Relaxed structures: F-43m InP(111)A on P-3m1 Ge2Sb2Te5(0001)

4 cells of InP(111)A on 4 of Ge2Sb2Te5(0001), with [10-1] along [11-20]; the film is strained by +1.9% and +1.9% in the plane and −1.1% along its normal. The learned potential PET-MAD placed the film on the substrate, for up to three pairs of terminations. DFT then relaxed up to 6 Å on each side of the interface, with the rest of the substrate held and the rest of the film rigid, and the same atoms of each slab alone.

The interface (16 Ge, 28 In, 28 P, 16 Sb and 40 Te atoms), relaxed in r2SCAN+rVV10:
128
Lattice="8.4865 0 0 -4.2433 7.3495 0 0 0 69.12" pbc="T T F"
Te 2.125 1.227 6.757
Te 6.368 1.227 6.757
Te 0.003 4.902 6.757
Te 4.247 4.902 6.757
Sb 0.006 0.004 8.463
Sb 4.249 0.004 8.463
Sb -2.116 3.679 8.463
Sb 2.127 3.679 8.463
Te 0.002 2.452 10.479
Te 4.245 2.452 10.479
Te -2.12 6.127 10.479
Te 2.124 6.127 10.479
Ge 2.122 1.225 12.139
Ge 6.365 1.225 12.139
Ge 0 4.9 12.139
Ge 4.243 4.9 12.139
Te 0 0 13.858
Te 4.243 0 13.858
Te -2.122 3.675 13.858
Te 2.122 3.675 13.858
Ge 0 2.45 15.576
Ge 4.243 2.45 15.576
Ge -2.122 6.125 15.576
Ge 2.122 6.125 15.576
Te 2.122 1.225 17.236
Te 6.365 1.225 17.236
Te 0 4.9 17.236
Te 4.243 4.9 17.236
Sb 0 0 19.265
Sb 4.243 0 19.265
Sb -2.122 3.675 19.265
Sb 2.122 3.675 19.265
Te 0 2.45 20.968
Te 4.243 2.45 20.968
Te -2.122 6.125 20.968
Te 2.122 6.125 20.968
Te 2.122 1.225 24.078
Te 6.365 1.225 24.078
Te 0 4.9 24.078
Te 4.243 4.9 24.078
Sb 0 0 25.781
Sb 4.243 0 25.781
Sb -2.122 3.675 25.781
Sb 2.122 3.675 25.781
Te 0 2.45 27.81
Te 4.243 2.45 27.81
Te -2.122 6.125 27.81
Te 2.122 6.125 27.81
Ge 2.122 1.225 29.469
Ge 6.365 1.225 29.469
Ge 0 4.9 29.469
Ge 4.243 4.9 29.469
Te 0 0 31.188
Te 4.243 0 31.188
Te -2.122 3.675 31.188
Te 2.122 3.675 31.188
Ge 0 2.45 32.907
Ge 4.243 2.45 32.907
Ge -2.122 6.125 32.907
Ge 2.122 6.125 32.907
Te 6.381 1.245 34.533
Te 4.295 4.886 34.487
Te 0.053 4.936 34.605
Te 2.138 1.234 34.702
Sb 0.03 0.009 36.414
Sb 6.206 3.601 36.535
Sb 1.97 3.776 36.827
Sb -0.047 7.243 36.813
Te -0.03 2.352 38.228
Te -2.213 6.11 38.249
Te 4.204 2.438 38.51
P 0.965 5.507 38.626
Te 3.036 6.652 39.216
In 2.356 1.352 40.714
In 0.325 5.082 41.239
In 6.64 1.235 41.469
In 4.4 5.113 41.46
P -1.859 3.813 41.886
P 4.409 0.168 42.029
P 2.357 3.724 42.017
P 0.406 0.215 42.159
In -1.806 3.834 44.529
In 4.548 0.157 44.582
In 2.43 3.825 44.576
In 0.328 0.166 44.674
P 0.313 2.608 45.399
P 4.556 2.608 45.399
P -1.809 6.283 45.399
P 2.435 6.283 45.399
In 0.312 2.608 47.954
In 4.555 2.608 47.954
In -1.81 6.282 47.954
In 2.434 6.282 47.954
P 2.435 1.383 48.76
P 6.678 1.383 48.76
P 0.313 5.058 48.76
P 4.556 5.058 48.76
In 2.434 1.383 51.315
In 6.677 1.383 51.315
In 0.312 5.058 51.315
In 4.555 5.058 51.315
P 0.313 0.158 52.122
P 4.556 0.158 52.122
P -1.809 3.833 52.122
P 2.435 3.833 52.122
In 0.312 0.158 54.677
In 4.555 0.158 54.677
In -1.81 3.833 54.677
In 2.434 3.833 54.677
P 0.313 2.608 55.483
P 4.556 2.608 55.483
P -1.809 6.283 55.483
P 2.435 6.283 55.483
In 0.315 2.594 58.044
In 4.526 2.594 58.043
In -1.821 6.297 58.043
In 2.422 6.279 58.02
P 2.422 1.38 58.822
P 6.665 1.403 58.85
P 0.282 5.042 58.85
P 4.565 5.041 58.848
In 6.66 0.898 61.355
In 2.413 1.377 61.388
In 0.72 5.294 61.354
In 4.131 5.283 61.354
P 0.336 0.17 62.416
P 4.498 0.176 62.415
P 2.421 3.781 62.421

The strained slab of F-43m InP(111)A alone (28 In and 28 P atoms), relaxed in r2SCAN+rVV10:
56
Lattice="8.4865 0 0 -4.2433 7.3495 0 0 0 36" pbc="T T F"
P -1.72 6.333 6.475
In 2.53 1.162 8.043
In 0.164 5.245 8.039
In 4.883 5.237 8.043
P 2.522 3.883 8.593
In 6.782 1.425 8.986
P 0.415 0.2 9.19
P 4.653 0.209 9.178
P -1.716 3.876 9.179
In 2.53 3.877 11.355
In 0.401 0.206 11.716
In 4.658 0.206 11.709
In -1.714 3.869 11.71
P 0.407 2.652 12.435
P 4.651 2.652 12.435
P -1.714 6.327 12.435
P 2.529 6.327 12.435
In 0.406 2.652 14.99
In 4.65 2.652 14.99
In -1.715 6.327 14.99
In 2.528 6.327 14.99
P 2.529 1.427 15.796
P 6.772 1.427 15.796
P 0.407 5.102 15.796
P 4.651 5.102 15.796
In 2.528 1.427 18.351
In 6.771 1.427 18.351
In 0.406 5.102 18.351
In 4.65 5.102 18.351
P 0.407 0.202 19.158
P 4.651 0.202 19.158
P -1.714 3.877 19.158
P 2.529 3.877 19.158
In 0.406 0.202 21.713
In 4.65 0.202 21.713
In -1.715 3.877 21.713
In 2.528 3.877 21.713
P 0.407 2.652 22.519
P 4.651 2.652 22.519
P -1.714 6.327 22.519
P 2.529 6.327 22.519
In 0.41 2.639 25.08
In 4.621 2.638 25.079
In -1.727 6.341 25.079
In 2.517 6.323 25.056
P 2.517 1.424 25.858
P 6.759 1.447 25.886
P 0.376 5.086 25.886
P 4.659 5.085 25.884
In 6.755 0.943 28.39
In 2.507 1.421 28.424
In 0.815 5.338 28.39
In 4.226 5.327 28.39
P 0.43 0.214 29.452
P 4.593 0.22 29.451
P 2.515 3.825 29.457

The interface (16 Ge, 28 In, 28 P, 16 Sb and 40 Te atoms), relaxed in r2SCAN+rVV10:
128
Lattice="8.4865 0 0 -4.2433 7.3495 0 0 0 71.68" pbc="T T F"
Te 2.125 1.227 7.697
Te 6.368 1.227 7.697
Te 0.003 4.902 7.697
Te 4.247 4.902 7.697
Sb 0.006 0.004 9.403
Sb 4.249 0.004 9.403
Sb -2.116 3.679 9.403
Sb 2.127 3.679 9.403
Te 0.002 2.452 11.419
Te 4.245 2.452 11.419
Te -2.12 6.127 11.419
Te 2.124 6.127 11.419
Ge 2.122 1.225 13.079
Ge 6.365 1.225 13.079
Ge 0 4.9 13.079
Ge 4.243 4.9 13.079
Te 0 0 14.797
Te 4.243 0 14.797
Te -2.122 3.675 14.797
Te 2.122 3.675 14.797
Ge 0 2.45 16.516
Ge 4.243 2.45 16.516
Ge -2.122 6.125 16.516
Ge 2.122 6.125 16.516
Te 2.122 1.225 18.175
Te 6.365 1.225 18.175
Te 0 4.9 18.175
Te 4.243 4.9 18.175
Sb 0 0 20.205
Sb 4.243 0 20.205
Sb -2.122 3.675 20.205
Sb 2.122 3.675 20.205
Te 0 2.45 21.907
Te 4.243 2.45 21.907
Te -2.122 6.125 21.907
Te 2.122 6.125 21.907
Te 2.122 1.225 25.018
Te 6.365 1.225 25.018
Te 0 4.9 25.018
Te 4.243 4.9 25.018
Sb 0 0 26.72
Sb 4.243 0 26.72
Sb -2.122 3.675 26.72
Sb 2.122 3.675 26.72
Te 0 2.45 28.75
Te 4.243 2.45 28.75
Te -2.122 6.125 28.75
Te 2.122 6.125 28.75
Ge 2.122 1.225 30.409
Ge 6.365 1.225 30.409
Ge 0 4.9 30.409
Ge 4.243 4.9 30.409
Te 0 0 32.128
Te 4.243 0 32.128
Te -2.122 3.675 32.128
Te 2.122 3.675 32.128
Ge 0 2.45 33.846
Ge 4.243 2.45 33.846
Ge -2.122 6.125 33.846
Ge 2.122 6.125 33.846
Te 2.139 1.22 35.519
Te 6.379 1.221 35.524
Te 0.017 4.894 35.514
Te 4.261 4.894 35.518
Sb 8.474 0.003 37.478
Sb 4.232 0.076 37.549
Sb 6.294 3.644 37.545
Sb 2.155 3.652 37.537
Te 0.015 2.442 39.193
Te -2.105 6.119 39.197
Te 2.139 6.121 39.195
Te 4.252 2.449 39.363
In -0.003 2.35 42.339
In -2.26 6.275 42.333
In 2.274 6.289 42.338
P 2.339 1.412 42.507
P 6.13 1.434 42.504
P 4.252 4.724 42.511
P 0.008 4.969 42.574
In 2.139 1.307 45.083
In 6.342 1.312 45.08
In 4.245 4.956 45.084
In 0.002 4.972 45.166
P -0.004 0.077 45.917
P 4.242 0.077 45.94
P -2.126 3.749 45.94
P 2.127 3.745 45.94
In 0.008 0.069 48.487
In 4.251 0.069 48.487
In -2.114 3.744 48.487
In 2.129 3.744 48.487
P 0.009 2.519 49.293
P 4.252 2.519 49.293
P -2.113 6.194 49.293
P 2.13 6.194 49.293
In 0.008 2.519 51.848
In 4.251 2.519 51.848
In -2.114 6.193 51.848
In 2.129 6.193 51.848
P 2.131 1.294 52.655
P 6.374 1.294 52.655
P 0.009 4.969 52.655
P 4.252 4.969 52.655
In 2.13 1.294 55.21
In 6.373 1.294 55.21
In 0.008 4.968 55.21
In 4.251 4.968 55.21
P 0.009 0.069 56.016
P 4.252 0.069 56.016
P -2.113 3.744 56.016
P 2.131 3.744 56.016
In 0.008 0.069 58.571
In 4.251 0.069 58.571
In -2.114 3.744 58.571
In 2.129 3.744 58.571
P 0.011 2.515 59.295
P -2.113 6.198 59.296
P 2.133 6.191 59.29
P 4.252 2.521 59.553
In -0.002 2.689 61.827
In -1.962 6.113 61.828
In 1.972 6.106 61.822
In 4.241 2.518 62.243
P 1.996 1.226 62.741
P 6.486 1.223 62.721
P 4.251 5.111 62.72
P 0.005 4.967 62.926
In -0.008 0.06 63.99

The strained slab of F-43m InP(111)A alone (28 In and 28 P atoms), relaxed in r2SCAN+rVV10:
56
Lattice="8.4865 0 0 -4.2433 7.3495 0 0 0 35.84" pbc="T T F"
In -0.016 2.362 7.138
In -2.288 6.308 7.14
In 2.267 6.316 7.138
P 2.325 1.438 7.218
P 6.122 1.454 7.213
P 4.237 4.749 7.216
P -0.01 4.994 7.273
In 2.123 1.326 9.803
In 6.335 1.329 9.8
In 4.232 4.977 9.802
In -0.011 4.994 9.882
P -0.016 0.095 10.649
P 4.229 0.1 10.659
P -2.14 3.768 10.659
P 2.114 3.766 10.658
In -0.012 0.091 13.209
In 4.232 0.091 13.209
In -2.133 3.765 13.209
In 2.11 3.765 13.209
P -0.011 2.541 14.015
P 4.233 2.541 14.015
P -2.132 6.216 14.015
P 2.111 6.216 14.015
In -0.012 2.541 16.57
In 4.232 2.541 16.57
In -2.133 6.215 16.57
In 2.11 6.215 16.57
P 2.111 1.316 17.377
P 6.354 1.316 17.377
P -0.011 4.991 17.377
P 4.233 4.991 17.377
In 2.11 1.315 19.932
In 6.353 1.315 19.932
In -0.012 4.99 19.932
In 4.232 4.99 19.932
P -0.011 0.091 20.738
P 4.233 0.091 20.738
P -2.132 3.766 20.738
P 2.111 3.766 20.738
In -0.012 0.091 23.293
In 4.232 0.091 23.293
In -2.133 3.765 23.293
In 2.11 3.765 23.293
P -0.008 2.537 24.017
P -2.133 6.22 24.018
P 2.114 6.213 24.013
P 4.232 2.542 24.275
In -0.021 2.711 26.549
In 1.952 6.128 26.544
In -1.981 6.135 26.55
In 4.221 2.54 26.965
P 6.467 1.244 27.443
P 4.232 5.133 27.442
P 1.977 1.248 27.464
P -0.015 4.989 27.648
In -0.027 0.082 28.712
